Relaxed point defects in La2MgO4 (Cmce)

Each is one defect in a periodic cell, named by the atoms that it adds and removes. Nearby atoms may have rearranged, and its site needn't be the most stable one. Unless it was free, the lattice is the bulk crystal's, which may come from another functional.

One O vacancy (La24Mg12O47, charge +2), relaxed in r2SCAN:
83
Lattice="0 0 -11.1994 8.2654 6.2348 -5.5997 8.2654 -6.2348 -5.5997" pbc="T T T"
O 15.149 -0.189 -21.004
Mg 13.783 0.007 -19.595
O 12.418 0.196 -18.184
O 15.167 0.161 -18.222
O 10.887 -2.164 -17.045
La 13.763 -1.723 -16.867
Mg 11.06 0.059 -16.864
La 13.85 1.737 -16.772
O 8.25 -4.086 -16.517
O 10.859 2.153 -16.452
O 7.17 -0.177 -15.532
O 15.066 -0.174 -15.438
O 12.119 -0.178 -15.267
O 8.45 2.15 -14.355
O 11.038 -4.087 -14.284
O 5.54 -4.006 -14.285
La 8.293 -4.523 -14.064
Mg 13.718 0.004 -14.002
La 5.44 1.735 -14.029
La 11.102 1.808 -13.976
La 5.528 -1.724 -13.936
Mg 8.232 0.059 -13.936
La 8.286 4.514 -13.944
O 8.404 -2.163 -13.757
La 11.089 -1.815 -13.805
O 5.453 4.024 -13.67
O 11.073 4.077 -13.648
O 9.736 0.117 -12.727
O 15.167 0.174 -12.652
O 4.126 0.155 -12.579
O 6.875 0.205 -12.616
O 12.455 0.179 -12.515
O 5.586 -2.21 -11.533
O 8.208 4.015 -11.506
O 11.05 -2.238 -11.428
La 2.739 -1.721 -11.261
La 8.26 -1.72 -11.237
La 13.777 -1.701 -11.235
Mg 5.51 0.008 -11.206
Mg 11.028 0.026 -11.193
Mg 8.251 6.205 -11.211
La 2.736 1.713 -11.137
La 8.269 1.731 -11.11
La 13.822 1.695 -11.123
O 8.207 -4.028 -10.914
O 5.473 2.23 -10.916
O 10.963 2.227 -10.924
O 1.38 -0.203 -9.8
O 4.143 -0.193 -9.796
O 9.646 -0.151 -9.799
O 6.913 -0.131 -9.841
O 12.378 -0.135 -9.759
O 5.438 -4.028 -8.749
O 11.09 -4.029 -8.684
O 8.324 2.226 -8.676
La 8.256 -4.557 -8.476
La 5.471 1.696 -8.478
La 11.027 1.731 -8.489
La 5.515 -1.701 -8.365
La 11.03 -1.721 -8.363
Mg 2.764 -0.013 -8.388
Mg 8.263 0.027 -8.406
La 8.242 4.538 -8.35
O 8.243 -2.236 -8.172
O 5.428 4.016 -8.083
O 11.086 4.016 -8.099
O 6.836 0.176 -7.085
O 1.37 0.142 -6.998
O 9.556 0.12 -6.871
O 4.125 0.178 -6.95
O 8.221 4.077 -5.951
O 5.599 -2.22 -5.917
La 8.203 -1.816 -5.795
La 2.78 -1.697 -5.653
Mg 5.572 0.004 -5.598
La 8.187 1.807 -5.627
Mg 8.263 6.222 -5.613
La 2.769 1.676 -5.523
O 5.594 2.208 -5.253
O 1.38 -0.151 -4.201
O 4.225 -0.174 -4.164
Mg 2.775 -0.03 -2.791
O 1.391 0.143 -1.405

One O vacancy (La24Mg12O47), relaxed in r2SCAN:
83
Lattice="0 0 -11.1994 8.2654 6.2348 -5.5997 8.2654 -6.2348 -5.5997" pbc="T T T"
O 15.148 -0.174 -20.999
Mg 13.769 -0.008 -19.588
O 12.381 0.157 -18.175
O 15.145 0.166 -18.198
O 10.998 -2.199 -17.077
La 13.748 -1.704 -16.853
Mg 10.977 0.013 -16.76
Mg 16.522 0.004 -16.802
La 8.219 1.732 -16.764
La 13.754 1.723 -16.746
O 8.253 -4.037 -16.49
O 11.067 2.216 -16.483
O 6.944 -0.174 -15.441
O 12.342 -0.176 -15.356
O 15.134 -0.174 -15.409
O 5.502 -4.019 -14.293
O 11.03 -4.037 -14.311
O 8.231 2.215 -14.308
La 8.266 -4.52 -14.062
La 5.533 1.722 -14.052
Mg 8.31 0.009 -14.037
Mg 13.774 0 -13.996
La 11.067 1.734 -14.033
La 5.541 -1.705 -13.947
La 11.054 -1.741 -13.902
La 8.271 4.522 -13.933
O 8.285 -2.2 -13.722
O 5.502 4.022 -13.674
O 11.015 4.046 -13.672
O 4.143 0.163 -12.602
O 6.907 0.159 -12.623
O 9.675 0.158 -12.629
O 12.428 0.155 -12.563
O 15.164 0.169 -12.611
O 5.527 -2.215 -11.526
O 11.006 -2.219 -11.477
O 8.296 4.019 -11.507
La 2.747 -1.713 -11.268
La 8.276 -1.713 -11.271
La 13.779 -1.707 -11.254
Mg 5.518 -0.009 -11.212
Mg 11.027 0.004 -11.19
La 8.272 1.712 -11.151
La 2.759 1.715 -11.137
La 13.783 1.712 -11.126
O 8.266 -4.016 -10.897
O 5.511 2.217 -10.909
O 11.02 2.214 -10.892
O 1.378 -0.175 -9.799
O 4.139 -0.176 -9.801
O 6.895 -0.172 -9.82
O 12.391 -0.171 -9.779
O 9.644 -0.144 -9.799
O 5.486 -4.023 -8.716
O 11.021 -4.017 -8.7
O 8.26 2.212 -8.712
La 8.274 -4.527 -8.469
La 5.506 1.711 -8.475
La 11.018 1.712 -8.451
Mg 2.754 0.001 -8.397
Mg 8.261 0.007 -8.41
La 5.506 -1.707 -8.347
La 11.01 -1.714 -8.327
La 8.272 4.519 -8.345
O 8.287 -2.217 -8.122
O 5.505 4.015 -8.092
O 10.987 4.019 -8.093
O 1.369 0.184 -7.002
O 4.125 0.174 -6.99
O 6.86 0.153 -7.035
O 9.614 0.167 -6.971
O 5.515 -2.219 -5.905
O 8.281 4.044 -5.925
La 2.749 -1.714 -5.655
La 8.235 -1.743 -5.701
Mg 5.514 -0.002 -5.604
La 2.749 1.707 -5.528
O 5.538 2.214 -5.281
O 1.377 -0.151 -4.2
O 4.152 -0.173 -4.192
Mg 2.764 0.003 -2.797
O 1.388 0.185 -1.397
Mg 0.002 0 -0.003

One O vacancy (La24Mg12O47, charge +1, atomic moments summing to 0.4 μB), relaxed in r2SCAN:
83
Lattice="0 0 -11.1994 8.2654 6.2348 -5.5997 8.2654 -6.2348 -5.5997" pbc="T T T"
O 15.151 -0.181 -21
Mg 13.775 -0.006 -19.593
O 12.395 0.166 -18.186
O 15.152 0.164 -18.205
O 10.935 -2.181 -17.058
La 13.758 -1.711 -16.856
Mg 11.021 0.026 -16.813
Mg 16.519 0 -16.803
La 13.783 1.727 -16.752
O 8.238 -4.051 -16.499
O 10.985 2.186 -16.461
O 7.007 -0.178 -15.462
O 15.11 -0.175 -15.418
O 12.278 -0.181 -15.336
O 11.041 -4.052 -14.301
O 5.509 -4.013 -14.294
O 8.316 2.184 -14.339
La 8.274 -4.524 -14.063
Mg 8.267 0.025 -13.986
Mg 13.754 -0.003 -13.997
La 5.502 1.726 -14.045
La 11.087 1.766 -14.011
La 11.067 -1.768 -13.872
La 5.532 -1.712 -13.943
La 8.276 4.516 -13.936
O 8.344 -2.182 -13.742
O 5.497 4.017 -13.67
O 11.039 4.05 -13.66
O 9.695 0.156 -12.667
O 4.137 0.158 -12.595
O 6.894 0.173 -12.612
O 12.433 0.17 -12.551
O 15.164 0.166 -12.625
O 5.536 -2.218 -11.53
O 11.022 -2.225 -11.478
O 8.279 4.019 -11.505
La 2.743 -1.717 -11.266
La 8.271 -1.717 -11.262
La 13.776 -1.7 -11.252
Mg 5.512 -0.006 -11.207
Mg 11.026 0.014 -11.194
La 2.752 1.714 -11.137
La 8.269 1.72 -11.132
La 13.8 1.707 -11.125
O 8.239 -4.016 -10.899
O 5.498 2.223 -10.908
O 11.013 2.22 -10.901
O 1.378 -0.181 -9.799
O 4.136 -0.183 -9.8
O 6.9 -0.165 -9.824
O 12.386 -0.167 -9.775
O 9.644 -0.146 -9.8
O 5.454 -4.021 -8.723
O 11.054 -4.017 -8.698
O 8.264 2.22 -8.699
La 8.266 -4.537 -8.466
La 5.488 1.707 -8.475
La 11.023 1.72 -8.467
Mg 2.756 -0.004 -8.392
Mg 8.261 0.015 -8.405
La 5.509 -1.7 -8.348
La 11.015 -1.717 -8.338
La 8.269 4.529 -8.349
O 8.271 -2.223 -8.121
O 5.456 4.015 -8.087
O 11.003 4.02 -8.097
O 1.367 0.175 -7
O 4.125 0.172 -6.975
O 6.855 0.166 -7.047
O 9.594 0.163 -6.933
O 5.564 -2.219 -5.911
O 8.257 4.05 -5.937
La 8.22 -1.768 -5.729
La 2.752 -1.705 -5.65
Mg 5.533 -0.003 -5.602
La 8.199 1.765 -5.589
Mg 8.266 6.232 -5.607
La 2.758 1.697 -5.531
O 5.571 2.215 -5.276
O 4.176 -0.176 -4.182
O 1.378 -0.14 -4.199
Mg 2.768 -0.001 -2.795
O 1.39 0.179 -1.399

Ca in place of one La atom (CaLa23Mg12O48, charge -1), relaxed in r2SCAN:
84
Lattice="0 0 -11.1994 8.2654 6.2348 -5.5997 8.2654 -6.2348 -5.5997" pbc="T T T"
O 15.147 -0.069 -21.005
O 13.516 2.212 -19.945
Mg 13.781 0.079 -19.605
O 12.388 0.159 -18.209
O 15.137 0.194 -18.185
O 11.145 -2.213 -17.103
La 13.763 -1.703 -16.876
Mg 8.272 -6.178 -16.781
Mg 11.021 0.013 -16.797
La 8.286 1.71 -16.723
La 13.809 1.713 -16.735
O 8.418 -4.028 -16.536
O 10.918 2.22 -16.486
O 9.646 -0.259 -15.398
O 15.154 -0.245 -15.4
O 6.891 -0.059 -15.4
O 12.399 -0.089 -15.397
O 11.014 -4.027 -14.326
O 8.397 2.243 -14.302
Ca 8.363 -4.523 -14.132
La 5.487 1.71 -14.054
La 10.986 1.721 -14.052
La 5.578 -1.75 -13.955
Mg 8.269 -0.01 -14.002
Mg 13.778 0.015 -13.999
La 11.053 -1.732 -13.949
La 8.224 4.599 -13.928
O 8.099 -2.237 -13.699
O 5.635 4.011 -13.686
O 11.184 4.014 -13.672
O 9.648 0.143 -12.615
O 4.141 0.154 -12.609
O 6.898 0.184 -12.595
O 12.402 0.169 -12.591
O 15.16 0.178 -12.602
O 5.41 -2.225 -11.53
O 10.893 -2.23 -11.528
O 8.379 4.02 -11.498
La 2.777 -1.704 -11.27
La 8.284 -1.742 -11.311
La 13.821 -1.713 -11.256
Mg 8.263 -6.165 -11.208
Mg 5.517 -0.01 -11.205
Mg 11.017 -0.018 -11.203
La 2.731 1.719 -11.132
La 8.255 1.714 -11.143
La 13.75 1.708 -11.134
O 5.607 2.214 -10.896
O 11.063 2.21 -10.917
O 8.165 -4.016 -10.812
O 1.392 -0.283 -9.811
O 6.891 -0.275 -9.806
O 12.399 -0.27 -9.806
O 4.142 -0.108 -9.801
O 9.643 -0.107 -9.801
O 5.605 -4.015 -8.701
O 11.127 -4.019 -8.699
O 8.16 2.215 -8.729
La 5.533 1.719 -8.473
La 11.02 1.72 -8.474
La 8.254 -4.508 -8.436
Mg 2.75 0.035 -8.405
Mg 8.263 -0.021 -8.4
La 5.48 -1.709 -8.329
La 11.007 -1.703 -8.333
La 8.283 4.527 -8.342
O 8.401 -2.209 -8.054
O 5.4 4.022 -8.088
O 10.844 4.015 -8.095
O 1.373 0.175 -7.014
O 4.13 0.163 -6.991
O 6.877 0.18 -7.011
O 9.636 0.183 -6.989
O 5.675 -2.224 -5.891
O 8.105 4.003 -5.923
La 2.701 -1.706 -5.669
La 8.248 -1.743 -5.642
Mg 5.511 0.003 -5.597
La 2.774 1.71 -5.545
O 5.392 2.216 -5.283
O 4.137 -0.276 -4.2
O 1.381 -0.074 -4.206
Mg 2.76 -0.015 -2.803
O 1.384 0.149 -1.395

Ca in place of one La atom (CaLa23Mg12O48, charge +1), loosely relaxed in r2SCAN:
84
Lattice="0 0 -11.1994 8.2654 6.2348 -5.5997 8.2654 -6.2348 -5.5997" pbc="T T T"
O 15.203 0.062 -20.976
O 13.527 2.216 -19.875
Mg 13.769 0.034 -19.606
O 12.367 0.187 -18.226
O 15.094 0.14 -18.139
O 11.276 -2.167 -17.128
La 13.746 -1.68 -16.852
Mg 11.023 0.034 -16.802
La 13.776 1.727 -16.753
Mg 8.297 6.058 -16.768
La 8.282 1.764 -16.73
O 10.911 2.214 -16.511
O 9.098 -3.882 -15.853
O 9.642 -0.266 -15.401
O 15.162 -0.231 -15.366
O 6.902 -0.027 -15.423
O 12.383 -0.039 -15.38
O 10.177 -3.911 -14.799
O 8.42 2.237 -14.297
La 5.536 1.736 -14.06
La 10.995 1.768 -14.061
La 5.583 -1.723 -13.987
La 11.035 -1.648 -13.981
Mg 8.261 0.023 -14.001
Mg 13.785 0.08 -13.99
La 8.165 4.579 -13.887
Ca 8.102 -4.508 -13.813
O 7.961 -2.172 -13.651
O 5.631 4.047 -13.727
O 4.2 0.056 -12.68
O 9.676 0.11 -12.645
O 6.922 0.242 -12.58
O 12.392 0.177 -12.605
O 15.179 0.326 -12.553
O 10.95 -2.276 -11.623
O 5.428 -2.199 -11.475
La 2.944 1.731 -11.367
O 8.424 4.028 -11.415
La 13.759 -1.762 -11.31
La 2.852 -1.729 -11.32
La 8.258 -1.735 -11.331
Mg 8.26 -6.206 -11.206
Mg 5.541 -0.044 -11.209
Mg 11.008 -0.049 -11.209
La 8.286 1.699 -11.156
La 13.663 1.656 -11.09
O 5.582 2.223 -10.969
O 8.173 -4.034 -10.926
O 11.046 2.177 -10.904
O 1.402 -0.699 -9.826
O 6.886 -0.268 -9.784
O 12.41 -0.268 -9.83
O 9.648 -0.174 -9.8
O 4.099 0.052 -9.832
O 5.619 -4.017 -8.751
O 8.168 2.177 -8.733
La 8.241 -4.548 -8.511
La 5.642 1.667 -8.516
La 11.009 1.708 -8.464
Mg 2.723 -0.166 -8.435
Mg 8.281 -0.055 -8.396
La 8.288 4.491 -8.412
La 5.545 -1.769 -8.287
La 11.04 -1.696 -8.311
O 5.297 3.989 -8.15
O 10.777 4.034 -8.162
O 8.375 -2.274 -7.951
O 3.105 -2.214 -7.962
O 4.109 0.382 -7.065
O 9.611 0.15 -6.962
O 1.364 0.152 -7.046
O 6.89 0.155 -7.002
O 7.962 4.016 -6.048
O 5.77 -2.269 -5.846
La 2.683 -1.738 -5.616
La 8.249 -1.656 -5.605
Mg 5.496 0.095 -5.618
La 2.754 1.678 -5.498
O 5.446 2.218 -5.253
O 4.108 -0.262 -4.268
O 1.371 -0.029 -4.197
O 2.926 2.204 -3.013
Mg 2.759 -0.031 -2.817
O 1.394 0.238 -1.354
